Relaxed structures from a DFT study of Mg on Cd's site at the Cd core of the 30° Shockley partial in CdTe (F-43m)

They can include metastable forms and reference structures, such as a clean host or a free molecule. Learned potentials proposed many of the starting structures, and made any amorphous part.

The defect in the dipole's cell (Cd287MgTe288, charge -2), relaxed in r2SCAN:
576
Lattice="24.8616 -22.7179 1.0841 23.4425 22.7179 -1.3517 0 0 18.5481" pbc="T T T"
Cd 33.179 11.871 -0.662
Cd 17.086 11.757 -0.551
Te 19.813 7.056 -0.488
Te 27.888 7.089 -0.452
Cd 30.543 8.064 -0.527
Te 22.479 10.846 -0.487
Te 30.518 10.89 -0.549
Cd 25.154 11.804 -0.488
Te 17.124 14.617 -0.549
Te 25.174 14.643 -0.463
Cd 19.813 15.556 -0.472
Cd 27.85 15.617 -0.505
Cd 27.965 4.257 -0.353
Cd 22.488 8.001 -0.447
Te 19.882 18.408 -0.39
Te 27.898 18.45 -0.42
Cd 22.574 19.375 -0.371
Te 30.875 -0.507 -0.129
Cd 17.446 0.376 -0.055
Cd 25.519 0.47 -0.136
Cd 33.491 0.514 -0.124
Te 20.353 -4.247 0.126
Cd 23.013 -3.308 0.059
Cd 31.1 -3.348 0.108
Te 36.618 -4.212 0.21
Te 17.763 -8.032 0.345
Cd 36.601 -7.095 0.327
Cd 15.043 -3.243 0.343
Cd 12.415 -7.071 0.616
Cd 39.327 -3.383 0.608
Te 9.738 -8.032 0.734
Te 12.398 -4.276 0.693
Cd 7.136 -3.277 0.85
Te 39.585 -0.5 0.904
Te 47.588 -0.497 0.854
Cd 44.939 0.469 0.913
Te 7.235 -0.445 0.965
Cd 4.599 0.504 1.085
Te 4.871 3.337 1.325
Cd 7.593 4.257 1.335
Cd 39.945 4.382 1.323
Te 7.653 7.109 1.44
Te 39.922 7.186 1.41
Cd 37.233 0.768 1.586
Te 13.116 3.179 1.617
Cd 10.372 7.981 1.554
Cd 34.541 8.129 1.639
Te 34.531 10.94 1.648
Cd 13.07 11.787 1.644
Te 37.239 3.53 1.661
Te 15.762 7.033 1.737
Cd 15.776 4.168 1.786
Te 31.899 7.12 1.788
Cd 18.441 7.975 1.823
Te 18.445 10.831 1.775
Te 26.504 10.867 1.83
Cd 21.124 11.776 1.829
Cd 29.172 11.837 1.773
Te 21.157 14.625 1.847
Te 29.181 14.667 1.807
Te 21.266 3.302 1.938
Cd 31.95 4.296 1.885
Te 23.859 7.08 1.878
Cd 26.527 8.031 1.863
Cd 23.838 15.584 1.859
Te 23.897 18.426 1.941
Cd 26.58 19.405 1.907
Cd 13.591 0.309 1.983
Te 29.32 3.297 1.972
Cd 23.932 4.24 1.972
Te 26.874 -0.487 2.191
Te 34.869 -0.501 2.209
Cd 21.508 0.475 2.176
Cd 29.525 0.469 2.176
Te 18.871 -0.484 2.258
Cd 24.396 -18.442 2.44
Te 24.377 -4.253 2.382
Te 32.491 -4.266 2.441
Cd 27.048 -3.322 2.373
Te 21.712 -19.418 2.513
Te 24.469 -15.605 2.528
Cd 27.156 -14.655 2.5
Te 27.173 -11.812 2.524
Cd 29.862 -10.883 2.539
Te 21.779 -8.024 2.542
Te 29.847 -8.035 2.495
Cd 24.452 -7.087 2.484
Cd 35.185 -3.372 2.495
Cd 19.005 -3.307 2.452
Cd 19.169 -14.614 2.623
Te 35.245 -11.87 2.622
Cd 21.819 -10.852 2.568
Cd 32.538 -7.126 2.551
Te 16.369 -4.286 2.626
Te 19.142 -11.796 2.667
Te 37.947 -8.059 2.659
Cd 16.418 -7.095 2.673
Cd 13.769 -10.849 2.849
Te 13.751 -8.039 2.916
Cd 40.644 -7.156 2.851
Te 40.7 -4.29 2.924
Cd 43.411 -3.368 3.015
Cd 11.122 -3.276 3.04
Cd 8.411 -7.074 3.059
Te 8.44 -4.255 3.15
Te 43.591 -0.516 3.222
Cd 40.976 0.514 3.228
Te 11.187 -0.472 3.335
Cd 8.579 0.54 3.265
Te 3.266 -0.471 3.397
Cd 0.617 0.484 3.448
Te 41.18 3.322 3.624
Te 8.948 3.348 3.662
Cd 38.568 8.115 3.741
Cd 11.719 4.179 3.866
Te 11.7 7.045 3.897
Te 35.896 7.167 3.937
Mg 35.876 4.404 3.967
Te 14.408 10.825 3.977
Cd 33.178 11.875 3.973
Te 17.212 3.282 4.148
Cd 14.398 7.953 4.051
Cd 30.542 8.064 4.108
Te 30.518 10.891 4.087
Cd 17.091 11.763 4.09
Te 17.126 14.622 4.089
Cd 27.851 15.618 4.132
Te 33.329 3.344 4.202
Cd 19.881 4.222 4.246
Te 19.817 7.069 4.155
Te 27.886 7.09 4.182
Cd 22.493 8.007 4.193
Te 22.48 10.851 4.151
Cd 25.155 11.806 4.15
Te 25.175 14.645 4.175
Cd 19.816 15.558 4.167
Te 19.882 18.409 4.248
Te 27.898 18.451 4.214
Te 25.305 3.3 4.301
Cd 27.959 4.258 4.278
Cd 22.575 19.374 4.267
Te 14.904 -0.505 4.49
Te 22.87 -0.479 4.503
Te 30.879 -0.5 4.509
Cd 25.521 0.471 4.498
Cd 33.49 0.532 4.512
Cd 17.523 0.474 4.58
Cd 28.406 -18.44 4.732
Te 28.419 -4.258 4.702
Cd 23.02 -3.309 4.697
Cd 31.101 -3.342 4.744
Te 25.709 -19.4 4.754
Cd 20.422 -18.432 4.839
Te 28.488 -15.597 4.816
Cd 31.189 -14.67 4.848
Cd 25.831 -10.869 4.841
Te 25.803 -8.03 4.805
Cd 28.484 -7.102 4.806
Te 20.364 -4.259 4.769
Te 36.619 -4.215 4.846
Te 20.467 -15.602 4.933
Cd 23.148 -14.645 4.851
Te 23.15 -11.811 4.884
Te 31.211 -11.818 4.861
Cd 33.915 -10.918 4.942
Te 33.914 -8.05 4.877
Cd 20.428 -7.083 4.865
Cd 15.025 -3.282 4.942
Cd 17.796 -10.861 4.995
Te 17.766 -8.044 4.986
Cd 36.599 -7.098 4.962
Te 15.116 -11.79 5.156
Cd 39.328 -3.386 5.244
Cd 12.417 -7.085 5.252
Te 9.736 -8.028 5.371
Te 12.394 -4.28 5.352
Cd 7.138 -3.282 5.479
Te 39.588 -0.503 5.54
Te 47.585 -0.497 5.492
Te 7.249 -0.448 5.589
Cd 44.936 0.469 5.551
Cd 4.611 0.506 5.72
Cd 12.499 0.305 5.831
Te 4.88 3.337 5.961
Cd 7.609 4.252 5.994
Cd 39.939 4.381 5.956
Te 39.923 7.185 6.044
Te 7.659 7.105 6.086
Cd 37.225 0.765 6.183
Te 13.036 3.169 6.184
Te 37.229 3.527 6.244
Cd 10.382 7.962 6.237
Cd 34.541 8.126 6.252
Te 34.532 10.938 6.278
Cd 13.066 11.791 6.282
Cd 15.746 4.075 6.444
Te 15.739 6.97 6.378
Te 31.898 7.121 6.424
Te 18.436 10.811 6.413
Cd 29.172 11.835 6.41
Te 29.177 14.663 6.444
Cd 31.942 4.297 6.502
Te 23.863 7.08 6.515
Cd 18.409 7.949 6.463
Cd 26.53 8.031 6.5
Te 26.504 10.867 6.467
Cd 21.115 11.766 6.468
Te 21.154 14.616 6.485
Cd 23.834 15.581 6.497
Cd 26.583 19.403 6.544
Te 21.274 3.301 6.58
Te 29.314 3.297 6.603
Cd 23.938 4.242 6.61
Te 23.899 18.424 6.579
Te 26.871 -0.487 6.829
Te 34.869 -0.5 6.841
Cd 21.518 0.471 6.809
Cd 29.523 0.469 6.814
Te 18.88 -0.477 6.89
Te 24.378 -4.253 7.023
Cd 27.049 -3.322 7.012
Te 21.709 -19.418 7.15
Cd 24.393 -18.442 7.077
Cd 27.154 -14.654 7.135
Te 29.847 -8.033 7.129
Cd 24.451 -7.087 7.122
Te 32.491 -4.264 7.076
Cd 35.186 -3.37 7.13
Cd 18.989 -3.304 7.071
Te 24.467 -15.605 7.163
Te 27.172 -11.812 7.159
Cd 21.819 -10.852 7.207
Cd 29.861 -10.882 7.173
Te 21.779 -8.024 7.184
Cd 32.538 -7.123 7.182
Cd 19.169 -14.615 7.26
Te 35.247 -11.883 7.272
Te 19.143 -11.797 7.307
Te 37.946 -8.057 7.297
Cd 16.418 -7.078 7.301
Te 16.354 -4.273 7.257
Cd 13.769 -10.846 7.485
Cd 40.643 -7.156 7.488
Te 13.754 -8.036 7.555
Te 40.7 -4.291 7.561
Cd 8.405 -7.075 7.7
Cd 43.41 -3.367 7.652
Cd 11.083 -3.215 7.667
Te 8.425 -4.259 7.789
Te 43.59 -0.515 7.86
Cd 8.647 0.431 7.903
Cd 40.974 0.514 7.867
Te 3.272 -0.472 8.028
Cd 0.621 0.483 8.083
Te 11.235 -0.484 8.159
Te 8.93 3.284 8.31
Te 41.174 3.322 8.257
Cd 38.586 8.123 8.376
Cd 11.703 4.036 8.523
Te 11.709 6.949 8.55
Cd 35.853 4.421 8.598
Te 35.899 7.22 8.571
Te 14.403 10.813 8.609
Cd 33.179 11.87 8.606
Cd 14.38 7.941 8.675
Cd 30.543 8.064 8.746
Te 30.518 10.89 8.724
Cd 17.086 11.756 8.723
Te 17.124 14.617 8.725
Te 17.2 3.23 8.793
Te 33.284 3.322 8.832
Te 19.813 7.056 8.786
Te 27.887 7.09 8.821
Cd 22.488 8.001 8.827
Te 22.479 10.846 8.788
Cd 25.153 11.804 8.787
Te 25.174 14.643 8.812
Cd 19.813 15.556 8.802
Cd 27.849 15.617 8.769
Te 25.307 3.3 8.939
Cd 19.853 4.206 8.875
Cd 27.962 4.257 8.915
Te 19.881 18.408 8.884
Te 27.898 18.45 8.854
Cd 22.574 19.375 8.903
Te 14.863 -0.554 8.959
Te 22.866 -0.477 9.145
Te 30.875 -0.507 9.145
Cd 25.518 0.47 9.137
Cd 17.446 0.376 9.219
Cd 33.492 0.514 9.151
Te 28.417 -4.262 9.339
Cd 23.012 -3.308 9.333
Te 25.708 -19.4 9.389
Cd 28.405 -18.442 9.364
Te 25.804 -8.032 9.442
Cd 28.485 -7.106 9.443
Te 20.352 -4.247 9.399
Cd 31.1 -3.349 9.382
Cd 20.417 -18.434 9.475
Te 28.483 -15.597 9.451
Cd 31.181 -14.664 9.48
Cd 23.148 -14.648 9.488
Te 23.151 -11.813 9.521
Te 31.209 -11.813 9.496
Cd 25.831 -10.871 9.479
Te 33.912 -8.038 9.513
Cd 20.425 -7.072 9.502
Te 36.619 -4.213 9.483
Te 20.467 -15.604 9.57
Cd 33.908 -10.901 9.572
Cd 17.798 -10.849 9.631
Te 17.763 -8.032 9.619
Cd 36.6 -7.095 9.6
Cd 15.043 -3.243 9.617
Te 15.119 -11.782 9.792
Cd 12.415 -7.072 9.889
Cd 39.33 -3.387 9.882
Te 9.738 -8.033 10.005
Te 12.398 -4.277 9.966
Cd 7.136 -3.277 10.124
Te 47.588 -0.497 10.128
Te 39.591 -0.507 10.178
Te 7.235 -0.445 10.239
Cd 44.939 0.469 10.187
Cd 4.599 0.504 10.36
Te 4.87 3.337 10.599
Cd 7.593 4.257 10.609
Cd 39.948 4.381 10.595
Te 7.653 7.109 10.714
Te 39.925 7.186 10.682
Cd 37.233 0.759 10.846
Cd 10.372 7.981 10.828
Te 13.117 3.179 10.891
Te 37.247 3.518 10.905
Cd 34.536 8.134 10.901
Te 34.53 10.945 10.919
Cd 13.07 11.786 10.918
Te 15.763 7.033 11.011
Te 18.445 10.831 11.049
Cd 29.173 11.837 11.047
Cd 15.776 4.168 11.06
Cd 31.938 4.297 11.145
Te 31.898 7.12 11.062
Cd 18.441 7.975 11.097
Cd 26.527 8.031 11.137
Te 26.505 10.867 11.104
Cd 21.124 11.776 11.104
Te 21.157 14.625 11.121
Te 29.181 14.666 11.081
Cd 23.838 15.584 11.134
Te 21.267 3.302 11.212
Te 29.311 3.295 11.242
Cd 23.933 4.24 11.245
Te 23.859 7.079 11.152
Te 23.897 18.426 11.216
Cd 26.58 19.405 11.181
Cd 13.591 0.309 11.257
Cd 21.508 0.475 11.449
Cd 29.523 0.467 11.449
Te 18.871 -0.484 11.532
Te 26.872 -0.489 11.465
Te 34.87 -0.504 11.482
Cd 27.047 -3.323 11.647
Cd 24.393 -18.443 11.714
Te 24.376 -4.254 11.656
Te 32.491 -4.267 11.715
Cd 19.006 -3.306 11.725
Te 21.708 -19.418 11.785
Te 24.468 -15.605 11.801
Cd 27.156 -14.656 11.774
Te 27.173 -11.813 11.797
Cd 21.819 -10.852 11.842
Cd 29.862 -10.884 11.813
Te 21.778 -8.025 11.816
Te 29.847 -8.036 11.768
Cd 24.451 -7.087 11.758
Cd 32.538 -7.127 11.825
Cd 35.185 -3.374 11.768
Cd 19.171 -14.613 11.896
Te 35.245 -11.87 11.896
Te 19.142 -11.795 11.941
Te 37.947 -8.06 11.933
Cd 16.419 -7.094 11.947
Te 16.369 -4.285 11.899
Cd 13.77 -10.847 12.123
Cd 40.644 -7.159 12.125
Te 13.752 -8.037 12.19
Te 40.701 -4.293 12.199
Cd 8.411 -7.074 12.332
Cd 43.411 -3.368 12.29
Cd 11.122 -3.276 12.313
Te 8.44 -4.255 12.423
Te 43.592 -0.516 12.496
Cd 8.579 0.54 12.539
Cd 40.977 0.513 12.503
Te 11.188 -0.472 12.609
Te 3.266 -0.471 12.671
Cd 0.617 0.484 12.723
Te 8.948 3.348 12.936
Te 41.18 3.321 12.898
Cd 38.585 8.123 13.014
Cd 11.719 4.179 13.14
Cd 35.856 4.421 13.241
Te 11.7 7.045 13.171
Te 35.899 7.219 13.211
Cd 33.178 11.877 13.246
Cd 14.398 7.953 13.325
Te 14.408 10.825 13.251
Te 17.213 3.283 13.422
Te 19.818 7.069 13.429
Cd 30.543 8.065 13.383
Te 22.481 10.851 13.425
Te 30.519 10.892 13.361
Cd 17.091 11.763 13.364
Cd 25.156 11.806 13.425
Te 17.126 14.622 13.364
Te 25.176 14.645 13.449
Cd 19.816 15.558 13.441
Cd 27.851 15.618 13.406
Te 33.285 3.322 13.471
Cd 19.882 4.223 13.521
Te 27.887 7.09 13.457
Cd 22.493 8.007 13.467
Te 19.882 18.409 13.523
Te 27.899 18.451 13.488
Cd 22.574 19.375 13.542
Te 25.304 3.3 13.575
Cd 27.958 4.257 13.553
Te 14.904 -0.504 13.764
Te 22.87 -0.479 13.777
Te 30.874 -0.506 13.783
Cd 25.521 0.471 13.772
Cd 33.49 0.514 13.788
Cd 17.523 0.475 13.854
Te 25.707 -19.4 14.028
Cd 28.404 -18.44 14.006
Te 20.365 -4.257 14.043
Te 28.415 -4.261 13.976
Cd 23.021 -3.308 13.971
Cd 31.098 -3.347 14.018
Cd 20.422 -18.433 14.113
Te 28.487 -15.597 14.09
Cd 31.189 -14.671 14.122
Cd 23.148 -14.646 14.125
Te 31.211 -11.819 14.135
Cd 25.83 -10.87 14.115
Te 25.802 -8.031 14.079
Cd 20.43 -7.081 14.139
Cd 28.483 -7.104 14.08
Te 36.619 -4.216 14.12
Te 20.468 -15.603 14.207
Te 23.149 -11.812 14.158
Cd 33.914 -10.918 14.216
Te 33.914 -8.051 14.151
Cd 36.599 -7.098 14.236
Cd 15.026 -3.281 14.216
Cd 17.8 -10.856 14.269
Te 17.768 -8.039 14.26
Te 15.119 -11.782 14.43
Cd 12.418 -7.083 14.526
Cd 39.329 -3.388 14.518
Te 9.736 -8.026 14.645
Te 12.395 -4.279 14.626
Cd 7.139 -3.283 14.753
Te 39.59 -0.507 14.814
Te 47.584 -0.497 14.767
Cd 44.936 0.469 14.826
Te 7.249 -0.449 14.863
Cd 4.611 0.506 14.994
Cd 12.499 0.306 15.105
Te 4.88 3.337 15.235
Cd 39.949 4.381 15.233
Cd 7.608 4.252 15.267
Te 39.926 7.185 15.319
Te 7.659 7.105 15.36
Cd 37.231 0.759 15.476
Te 13.036 3.169 15.458
Cd 10.382 7.962 15.511
Cd 34.536 8.135 15.54
Te 37.249 3.519 15.552
Te 34.531 10.947 15.556
Cd 13.066 11.791 15.556
Cd 15.746 4.076 15.718
Te 15.739 6.97 15.652
Te 31.898 7.121 15.699
Cd 18.409 7.949 15.737
Te 18.436 10.811 15.687
Te 26.505 10.866 15.741
Cd 21.115 11.766 15.742
Cd 29.173 11.835 15.685
Te 29.178 14.663 15.718
Cd 31.938 4.298 15.783
Te 23.864 7.08 15.79
Cd 26.531 8.031 15.775
Te 21.154 14.617 15.759
Cd 23.835 15.581 15.771
Cd 26.584 19.403 15.818
Te 21.275 3.301 15.855
Te 29.31 3.295 15.88
Cd 23.939 4.241 15.886
Te 23.899 18.424 15.853
Te 26.869 -0.488 16.103
Te 34.87 -0.504 16.118
Cd 21.519 0.472 16.083
Cd 29.521 0.467 16.088
Te 18.881 -0.476 16.164
Te 24.377 -4.253 16.297
Te 32.49 -4.266 16.35
Cd 18.989 -3.303 16.345
Cd 27.048 -3.322 16.286
Te 21.708 -19.418 16.425
Cd 24.392 -18.442 16.352
Te 24.467 -15.605 16.438
Cd 27.154 -14.654 16.409
Te 27.172 -11.812 16.433
Cd 29.861 -10.883 16.448
Te 29.846 -8.034 16.404
Cd 24.452 -7.087 16.396
Cd 35.185 -3.374 16.404
Cd 19.172 -14.614 16.535
Te 35.247 -11.882 16.546
Cd 21.82 -10.852 16.481
Te 21.779 -8.024 16.458
Cd 32.537 -7.125 16.456
Te 16.354 -4.272 16.531
Te 19.144 -11.796 16.581
Te 37.945 -8.056 16.571
Cd 16.419 -7.076 16.576
Cd 13.77 -10.843 16.76
Te 13.755 -8.033 16.829
Cd 40.643 -7.156 16.763
Te 40.699 -4.29 16.838
Cd 43.41 -3.367 16.927
Cd 11.083 -3.214 16.941
Cd 8.406 -7.075 16.975
Te 8.425 -4.259 17.063
Te 43.589 -0.515 17.135
Cd 40.973 0.514 17.14
Cd 8.647 0.432 17.177
Te 3.272 -0.472 17.302
Te 11.235 -0.484 17.433
Cd 0.621 0.483 17.357
Te 41.178 3.322 17.538
Te 8.93 3.284 17.583
Cd 38.586 8.124 17.65
Cd 11.703 4.036 17.796
Te 11.709 6.949 17.824
Cd 35.855 4.423 17.883
Te 35.9 7.221 17.85
Cd 14.38 7.941 17.949
Te 14.403 10.814 17.883
Te 17.2 3.23 18.067
Te 33.285 3.323 18.11
Cd 19.853 4.206 18.149
Te 14.863 -0.554 18.233
Te 25.309 3.3 18.216
Te 22.866 -0.477 18.419
Cd 28.406 -18.441 18.638
Te 28.418 -4.262 18.614
Te 25.709 -19.4 18.663
Te 28.484 -15.597 18.725
Te 25.804 -8.032 18.717
Cd 28.485 -7.106 18.717
Cd 20.42 -18.433 18.753
Te 20.468 -15.604 18.845
Cd 31.181 -14.664 18.754
Cd 23.149 -14.647 18.763
Te 23.151 -11.813 18.796
Te 31.209 -11.813 18.771
Cd 25.832 -10.87 18.753
Cd 33.909 -10.901 18.846
Te 33.912 -8.038 18.787
Cd 20.426 -7.072 18.777
Cd 17.799 -10.849 18.905
Te 15.12 -11.781 19.066
